Nb2VSi2 (P4/mbm)

This crystal was modelled from Hf2TaSi2 (P4/mbm; itself a constructed crystal) by replacing Ta by V, then replacing Hf by Nb.

r2SCAN: meta-GGA DFT (VASP), gave the structure
PBEsol: plane-wave DFT (VASP), relaxed for itself
PET-OMat-S: machine-learned potential, relaxed for itself
BLYP: plane-wave DFT (Quantum ESPRESSO), relaxed for itself

Computing times, on virtual CPUs of a shared AMD EPYC server
Method | k-points | One run
r2SCAN (VASP) | 5×5×9 | not given
PBEsol (VASP) | 5×5×9 | not given
BLYP (Quantum ESPRESSO) | 5×5×9 | 2.2 min on 8 CPUs
SCAN+rVV10 (VASP) | 5×5×9 | not given
SCAN (VASP) | 5×5×9 | not given
PET-OMat-S | n/a | under 1 s on 1 CPU
PBEsol+DMFT (w2dynamics) | 10×6×6 | not given
One run is the wall time to compute the 10-atom cell from scratch, at fixed geometry with those k-points, plus any analysis of its bands, orbitals and charges, which differs between methods. DMFT's k-points and times are for primitive cells, which can have fewer atoms, and one run covers its bands and all the iterations of its loop.

Optical values are for the mean permittivity over polarisations, from direct transitions, broadened by 0.1 eV or more, and lack excitons, local fields and phonons. They have a k-mesh of their own (8×8×14), which can leave them a few per cent off. Free electrons have Gaussian fillings of 0.2 eV here, and an assumed damping of 0.1 eV. In tests on known metals, the reflectance of orange or red light was typically 5 points off, but up to 30 in coloured ones such as copper and gold. In tests on known crystals, the index and extinction at 193 nm were typically 0.1 off, and at times 0.6. The density of states is a broadened average over interpolated bands, and can be 20% or more from the value at the Fermi level itself.

data_Nb2VSi2
_symmetry_space_group_name_H-M 'P4/mbm'
_symmetry_Int_Tables_number 127
_cell_length_a 6.506
_cell_length_b 6.506
_cell_length_c 3.536
_cell_angle_alpha 90
_cell_angle_beta 90
_cell_angle_gamma 90
loop_
_atom_site_label
_atom_site_fract_x
_atom_site_fract_y
_atom_site_fract_z
Si1 0.1302 0.3698 0.5
Nb1 0.3278 0.1722 0
V1 0 0 0.5

Formation energy (eV/atom): r2SCAN gives −0.663, PBEsol gives −0.671, PET-OMat-S gives −0.606, BLYP gives −0.393
Volume per atom (Å³): r2SCAN gives 14.97, PBEsol gives 14.74, PET-OMat-S gives 15.20, BLYP gives 15.79
Reflectance at 589 nm (%): r2SCAN gives 52.3, PBEsol gives 52.9
Refractive index at 589 nm: r2SCAN gives 3.25, PBEsol gives 3.38
Extinction coefficient at 193 nm: r2SCAN gives 2.26, PBEsol gives 2.17
Bulk modulus (GPa): PET-OMat-S gives 188
Density of states at E_F (states/eV per atom): r2SCAN gives 0.67, PBEsol gives 0.77, BLYP gives 0.78

It has no band gap in r2SCAN, and the states at the Fermi level are mainly V d and Nb d. Dynamical mean-field theory (PBEsol+DMFT in w2dynamics; U = 3 eV and J = 0.48 eV on Nb d; U = 4.9 eV and J = 0.64 eV on V d) describes the paramagnet at 600 K. Such results depend on U and J. The paramagnet is a Fermi liquid. It has a mass enhancement of 1.3 and no large unscreened d moment.

At 0 K, PET-OMat-S finds no imaginary vibration in a supercell of 80 atoms.